Relaxed surfaces of BiGaO3 (Pcca)

Miller indices refer to the conventional cell with roughly a = 5.4 Å, b = 5.1 Å, c = 9.9 Å. A slab's termination, or an adsorbate's site, needn't be the most stable one. Unless it was free, the lattice is the bulk crystal's, which may come from another functional.

A (012) slab (8 Bi, 8 Ga and 24 O atoms), relaxed in RPBE with the first 20 atoms held:
40
Lattice="5.5808 0 0 0 14.7224 0 0 0 20.6698" pbc="T T F"
O 2.236 6.094 8.94
O 0.554 13.455 8.94
O 2.79 3.144 9.029
O 0 10.505 9.029
Bi 1.395 0.753 9.252
Ga 1.395 4.432 9.25
Bi 1.395 8.114 9.252
Ga 1.395 11.793 9.25
O 5.027 6.909 9.759
O 3.345 14.27 9.759
O 0.554 4.112 10.911
O 2.236 11.474 10.911
Bi 4.186 2.907 11.418
Ga 4.186 6.589 11.42
Bi 4.186 10.268 11.418
Ga 4.186 13.95 11.42
O 0 0.516 11.641
O 2.79 7.878 11.641
O 3.345 4.927 11.73
O 5.027 12.288 11.73
O 2.385 0.567 7.384
O 0.405 7.928 7.384
Bi 4.323 6.642 7.701
Bi 4.048 14.003 7.701
O 5.133 1.271 7.919
O 3.238 8.632 7.919
O 5.505 4.28 8.016
O 2.866 11.642 8.016
Ga 4.328 2.881 8.099
Ga 4.043 10.242 8.099
Ga 1.538 0.779 12.571
Ga 1.253 8.14 12.571
O 0.076 6.741 12.653
O 2.715 14.102 12.653
O 2.343 2.389 12.751
O 0.448 9.75 12.751
Bi 1.257 4.379 12.969
Bi 1.533 11.741 12.969
O 5.176 3.093 13.286
O 3.196 10.454 13.286

A (012) slab (8 Bi, 8 Ga and 24 O atoms), relaxed in RPBE with the first 20 atoms held:
40
Lattice="5.5808 0 0 0 14.7224 0 0 0 20.6698" pbc="T T F"
O 2.385 0.567 6.134
O 0.405 7.928 6.134
Bi 4.323 6.642 6.451
Bi 4.048 14.003 6.451
O 5.133 1.271 6.669
O 3.238 8.632 6.669
Ga 4.328 2.881 6.849
O 5.505 4.28 6.766
Ga 4.043 10.242 6.849
O 2.866 11.642 6.766
O 2.236 6.094 7.69
O 0.554 13.455 7.69
O 2.79 3.144 7.779
O 0 10.505 7.779
Bi 1.395 0.753 8.002
Ga 1.395 4.432 8
Bi 1.395 8.114 8.002
Ga 1.395 11.793 8
O 5.027 6.909 8.509
O 3.345 14.27 8.509
O 0.654 4.017 9.693
O 2.136 11.378 9.693
Ga 4.253 6.431 10.197
Ga 4.118 13.792 10.197
Bi 4.26 2.838 10.399
O 3.357 4.845 10.442
Bi 4.112 10.199 10.399
O 5.014 12.206 10.442
O 5.325 0.449 10.791
O 3.046 7.811 10.791
O 0.226 6.569 11.341
O 2.564 13.931 11.341
Ga 1.456 0.668 11.355
Ga 1.334 8.029 11.355
O 2.299 2.254 11.561
O 0.491 9.616 11.561
Bi 1.349 4.376 11.76
Bi 1.442 11.737 11.76
O 5.162 3.265 12.221
O 3.209 10.627 12.221

A (012) slab with H added as an adsorbate (8 Bi, 8 Ga, 1 H and 24 O atoms), relaxed in RPBE with the first 20 atoms held:
41
Lattice="5.5808 0 0 0 14.7224 0 0 0 20.6698" pbc="T T F"
O 2.385 0.567 6.134
O 0.405 7.928 6.134
Bi 4.323 6.642 6.451
Bi 4.048 14.003 6.451
O 5.133 1.271 6.669
O 3.238 8.632 6.669
Ga 4.328 2.881 6.849
O 5.505 4.28 6.766
Ga 4.043 10.242 6.849
O 2.866 11.642 6.766
O 2.236 6.094 7.69
O 0.554 13.455 7.69
O 2.79 3.144 7.779
O 0 10.505 7.779
Bi 1.395 0.753 8.002
Ga 1.395 4.432 8
Bi 1.395 8.114 8.002
Ga 1.395 11.793 8
O 5.027 6.909 8.509
O 3.345 14.27 8.509
O 0.7 4.119 9.741
Ga 4.687 13.72 9.694
O 1.968 11.532 9.788
Bi 4.251 2.795 10.31
Ga 4.426 6.493 10.265
Bi 3.876 10.029 10.252
O 5.568 0.449 10.438
O 3.058 7.787 10.556
O 4.719 12.208 10.719
O 3.596 4.864 10.78
O 0.393 6.77 11.403
O 2.442 2.362 11.548
Ga 1.467 8.321 11.488
O 0.089 9.694 11.533
Bi 1.504 4.457 11.705
Bi 1.118 11.616 11.773
Ga 0.953 1.222 11.897
O 2.61 9.906 12.039
O 5.429 2.763 12.143
O 1.31 14.578 13.087
H 2.023 0.119 13.693

A (012) slab with H added as an adsorbate (8 Bi, 8 Ga, 1 H and 24 O atoms), relaxed in RPBE with the first 20 atoms held:
41
Lattice="5.5808 0 0 0 14.7224 0 0 0 20.6698" pbc="T T F"
O 2.385 0.567 6.134
O 0.405 7.928 6.134
Bi 4.323 6.642 6.451
Bi 4.048 14.003 6.451
O 5.133 1.271 6.669
O 3.238 8.632 6.669
Ga 4.328 2.881 6.849
O 5.505 4.28 6.766
Ga 4.043 10.242 6.849
O 2.866 11.642 6.766
O 2.236 6.094 7.69
O 0.554 13.455 7.69
O 2.79 3.144 7.779
O 0 10.505 7.779
Bi 1.395 0.753 8.002
Ga 1.395 4.432 8
Bi 1.395 8.114 8.002
Ga 1.395 11.793 8
O 5.027 6.909 8.509
O 3.345 14.27 8.509
O 0.66 4.06 9.721
O 2.127 11.319 9.701
Ga 4.338 6.366 10.194
Ga 4.065 13.958 10.206
Bi 4.282 2.866 10.365
O 3.347 4.859 10.45
Bi 4.173 9.885 10.354
O 4.892 12.314 10.713
O 5.311 0.515 10.8
O 3.173 7.844 10.856
Ga 1.357 7.947 11.239
Ga 1.456 0.684 11.374
O 0.251 6.508 11.401
O 2.55 13.91 11.394
O 0.545 9.57 11.536
H 4.395 12.062 11.537
O 2.337 2.252 11.583
Bi 1.375 4.328 11.821
Bi 1.579 11.66 11.757
O 5.166 3.246 12.219
O 3.434 10.675 12.172

A (010) slab with H added as an adsorbate (8 Bi, 8 Ga, 1 H and 24 O atoms, net moment 1 μB), relaxed in RPBE with the first 26 atoms held:
41
Lattice="5.5808 0 0 0 10.381 0 0 0 24.8996" pbc="T T F"
Bi 1.446 1.126 6.374
Bi 1.345 6.317 6.374
O 3.413 1.02 7.04
O 1.988 4.464 7.019
O 4.958 6.211 7.04
O 0.802 9.654 7.019
O 0.448 2.207 8.012
O 2.342 7.397 8.012
Ga 4.263 1.577 8.573
Ga 1.558 3.678 8.632
Ga 4.109 6.768 8.573
Ga 1.232 8.869 8.632
O 3.088 2.824 9.406
O 5.283 8.014 9.406
O 0.54 4.552 9.936
O 2.25 9.742 9.936
O 4.993 0.549 9.993
O 3.378 5.739 9.993
Bi 1.412 1.072 11.239
Bi 4.203 4.118 11.16
Bi 1.378 6.262 11.239
Bi 4.168 9.309 11.16
O 2.203 4.642 12.406
O 0.588 9.832 12.406
O 3.33 0.639 12.464
O 5.041 5.829 12.464
O 0.326 2.36 13.015
O 2.54 7.604 13.038
Ga 4.362 1.516 13.723
Ga 1.507 3.619 13.842
Ga 4.087 6.747 13.813
Ga 1.304 8.806 13.845
O 3.249 2.907 14.432
O 5.246 8.099 14.494
O 4.857 0.597 15.33
O 3.567 5.83 15.349
O 1.969 9.853 15.25
H 0.247 0.401 15.364
O 0.653 4.101 15.397
Bi 4.258 4.033 16.054
Bi 3.731 9.03 16.113

A (010) slab (8 Bi, 8 Ga and 24 O atoms), relaxed in RPBE with the first 26 atoms held:
40
Lattice="5.5808 0 0 0 10.381 0 0 0 24.8996" pbc="T T F"
Bi 1.446 1.126 6.374
Bi 1.345 6.317 6.374
O 3.413 1.02 7.04
O 1.988 4.464 7.019
O 4.958 6.211 7.04
O 0.802 9.654 7.019
O 0.448 2.207 8.012
O 2.342 7.397 8.012
Ga 4.263 1.577 8.573
Ga 1.558 3.678 8.632
Ga 4.109 6.768 8.573
Ga 1.232 8.869 8.632
O 3.088 2.824 9.406
O 5.283 8.014 9.406
O 0.54 4.552 9.936
O 2.25 9.742 9.936
O 4.993 0.549 9.993
O 3.378 5.739 9.993
Bi 1.412 1.072 11.239
Bi 4.203 4.118 11.16
Bi 1.378 6.262 11.239
Bi 4.168 9.309 11.16
O 2.203 4.642 12.406
O 0.588 9.832 12.406
O 3.33 0.639 12.464
O 5.041 5.829 12.464
O 0.297 2.366 12.993
O 2.492 7.556 12.994
Ga 4.348 1.511 13.769
Ga 1.472 3.612 13.827
Ga 4.022 6.701 13.768
Ga 1.317 8.803 13.827
O 3.237 2.981 14.391
O 5.131 8.173 14.388
O 4.782 0.724 15.381
O 0.621 4.169 15.359
O 3.589 5.915 15.381
O 2.167 9.362 15.359
Bi 4.235 4.064 16.027
Bi 4.134 9.254 16.026
